Relaxed structures: P63/mmc MnAs(10-10) on Fd-3m LiGa(111)

4 cells of MnAs(10-10) on 5 of LiGa(111), with [1-210] along [1-21]; the film is strained by +0.6% and −4.6% in the plane and +2.2% along its normal. The learned potential PET-MAD placed the film on the substrate, for up to three pairs of terminations. DFT then relaxed up to 6 Å on each side of the interface, with the rest of the substrate held and the rest of the film rigid, and the same atoms of each slab alone.

The interface (32 As, 40 Ga, 40 Li and 32 Mn atoms), relaxed in r2SCAN+rVV10:
144
Lattice="0 7.5188 0 -10.8525 -3.7594 0 0 0 40.32" pbc="T T F"
Li -8.685 0.001 6.806
Li -4.344 0.001 6.806
Li -0.003 0.001 6.806
Li -6.514 3.76 6.806
Li -2.174 3.76 6.806
Ga -8.683 -2.509 7.849
Ga -6.513 1.251 7.849
Ga -2.172 1.25 7.849
Ga -4.342 5.01 7.849
Ga -0.001 5.01 7.849
Ga -6.511 -1.256 8.562
Ga -8.682 2.504 8.562
Ga -4.341 2.504 8.562
Ga 0 2.504 8.562
Ga -2.17 6.263 8.562
Li -8.685 -0.002 9.54
Li -4.344 -0.002 9.54
Li -6.514 3.758 9.54
Li -2.173 3.758 9.54
Li -0.003 7.517 9.54
Li -8.687 -2.509 10.493
Li -6.516 1.25 10.493
Li -2.175 1.25 10.493
Li -4.346 5.01 10.493
Li -0.005 5.01 10.493
Ga -6.512 -1.256 11.371
Ga -8.683 2.504 11.371
Ga -4.342 2.504 11.371
Ga -0.001 2.504 11.371
Ga -2.171 6.263 11.371
Ga -8.682 0 12.258
Ga -4.341 0 12.258
Ga 0 0 12.258
Ga -6.511 3.759 12.258
Ga -2.171 3.759 12.258
Li -8.682 -2.506 13.144
Li -6.511 1.253 13.144
Li -2.171 1.253 13.144
Li -4.341 5.013 13.144
Li 0 5.013 13.144
Li -6.511 -1.253 14.03
Li -8.682 2.506 14.03
Li -4.341 2.506 14.03
Li 0 2.506 14.03
Li -2.171 6.266 14.03
Ga -8.682 0 14.916
Ga -4.341 0 14.916
Ga 0 0 14.916
Ga -6.511 3.759 14.916
Ga -2.171 3.759 14.916
Ga -2.143 1.28 15.716
Ga -8.595 -2.45 15.761
Ga -6.549 1.281 15.78
Ga -4.326 4.928 15.811
Ga -0.036 5.022 15.857
Li -8.679 2.58 16.63
Li -10.815 -1.355 16.687
Li -6.26 -1.073 16.8
Li -4.321 2.138 16.773
Li -2.452 6.453 16.765
Li -6.401 3.798 17.587
Li -8.874 0.135 17.922
Li -1.967 3.936 17.852
Li -0.038 7.243 17.851
Ga -8.696 -2.51 18.346
Ga -2.193 1.279 18.322
Ga -6.502 1.288 18.499
Ga -4.3 5.153 18.499
Ga -6.609 -1.318 19.336
Ga -0.03 2.358 19.298
Ga -8.735 2.69 19.335
Ga -4.163 2.672 19.29
Ga -0.011 5.001 19.324
Ga -2.11 6.512 19.445
Li -4.425 0.032 19.651
Li -6.438 3.305 20.229
Li -8.105 0.829 20.949
Li -2.834 4.656 20.985
Li -8.368 -2.36 21.072
Li -2.566 1.381 21.064
As -5.469 1.308 21.691
As -0.047 1.411 21.666
As -5.624 5.158 21.663
As -0.054 4.918 21.856
Mn -9.562 3.151 22.745
Mn -1.405 6.903 22.732
Mn -4.144 -0.584 22.761
Mn -4.17 3.158 22.826
Mn -6.845 -0.589 22.935
Mn -6.842 3.162 22.887
Mn -9.559 -0.607 22.995
Mn -1.427 3.142 22.97
As -8.205 -2.494 23.917
As -8.206 1.284 23.896
As -2.782 1.255 23.887
As -2.804 5.046 23.858
As -5.449 -0.59 25.03
As -5.482 3.17 25.029
As -0.064 6.937 24.968
As -0.067 3.158 25.101
Mn -9.558 -2.494 26.099
Mn -9.556 1.303 26.078
Mn -6.835 1.274 26.072
Mn -4.125 1.3 26.075
Mn -1.415 1.264 26.088
Mn -4.127 5.034 26.078
Mn -6.836 5.056 26.074
Mn -1.424 5.064 26.059
As -8.195 -0.595 27.155
As -2.769 -0.595 27.155
As -8.195 3.165 27.155
As -2.769 3.165 27.155
As -5.482 1.285 28.257
As -0.056 1.285 28.257
As -5.482 5.044 28.257
As -0.056 5.044 28.257
Mn -9.552 -0.595 29.358
Mn -6.839 -0.595 29.358
Mn -4.126 -0.595 29.358
Mn -9.552 3.165 29.358
Mn -6.839 3.165 29.358
Mn -4.126 3.165 29.358
Mn -1.413 3.165 29.358
Mn -1.413 6.924 29.358
As -8.195 -2.475 30.46
As -8.195 1.285 30.46
As -2.769 1.285 30.46
As -2.769 5.044 30.46
As -5.482 -0.595 31.562
As -5.482 3.165 31.562
As -0.056 3.165 31.562
As -0.056 6.924 31.562
Mn -9.552 -2.475 32.664
Mn -9.552 1.285 32.664
Mn -6.839 1.285 32.664
Mn -4.126 1.285 32.664
Mn -1.413 1.285 32.664
Mn -6.839 5.044 32.664
Mn -4.126 5.044 32.664
Mn -1.413 5.044 32.664
As -8.195 -0.595 33.766
As -2.769 -0.595 33.766
As -8.195 3.165 33.766
As -2.769 3.165 33.766

The strained slab of P63/mmc MnAs(10-10) alone (32 As and 32 Mn atoms), relaxed in r2SCAN+rVV10:
64
Lattice="0 7.5188 0 -10.8525 -3.7594 0 0 0 25.6" pbc="T T F"
As -10.631 -2.724 6.838
As -10.631 1.036 6.838
As -5.204 1.036 6.838
As -5.204 4.795 6.838
Mn -9.321 -0.841 7.946
Mn -6.516 -0.847 7.944
Mn -3.894 -0.841 7.946
Mn -9.321 2.919 7.946
Mn -6.516 2.912 7.944
Mn -3.894 2.919 7.946
Mn -1.09 2.913 7.944
Mn -1.09 6.672 7.944
As -7.918 -2.724 8.924
As -7.918 1.036 8.924
As -2.491 1.036 8.924
As -2.491 4.795 8.924
As -10.632 -0.844 10.145
As -5.206 -0.844 10.145
As -10.632 2.916 10.145
As -5.206 2.916 10.145
Mn -9.268 -2.728 11.161
Mn -9.268 1.032 11.161
Mn -6.569 1.04 11.163
Mn -3.842 1.032 11.161
Mn -1.143 1.04 11.163
Mn -6.569 4.799 11.163
Mn -3.842 4.791 11.161
Mn -1.143 4.799 11.163
As -7.919 -0.844 12.249
As -2.492 -0.844 12.249
As -7.919 2.916 12.249
As -2.492 2.916 12.249
As -10.632 -2.724 13.351
As -10.632 1.036 13.351
As -5.205 1.036 13.351
As -5.205 4.795 13.351
Mn -9.275 -0.844 14.453
Mn -6.562 -0.844 14.453
Mn -3.849 -0.844 14.453
Mn -9.275 2.916 14.453
Mn -6.562 2.916 14.453
Mn -3.849 2.916 14.453
Mn -1.136 2.916 14.453
Mn -1.136 6.675 14.453
As -7.919 -2.724 15.555
As -7.919 1.036 15.555
As -2.492 1.036 15.555
As -2.492 4.795 15.555
As -10.632 -0.844 16.657
As -5.205 -0.844 16.657
As -10.632 2.916 16.657
As -5.205 2.916 16.657
Mn -9.275 -2.724 17.758
Mn -9.275 1.036 17.758
Mn -6.562 1.036 17.758
Mn -3.849 1.036 17.758
Mn -1.136 1.036 17.758
Mn -6.562 4.795 17.758
Mn -3.849 4.795 17.758
Mn -1.136 4.795 17.758
As -7.919 -0.844 18.86
As -2.492 -0.844 18.86
As -7.919 2.916 18.86
As -2.492 2.916 18.86
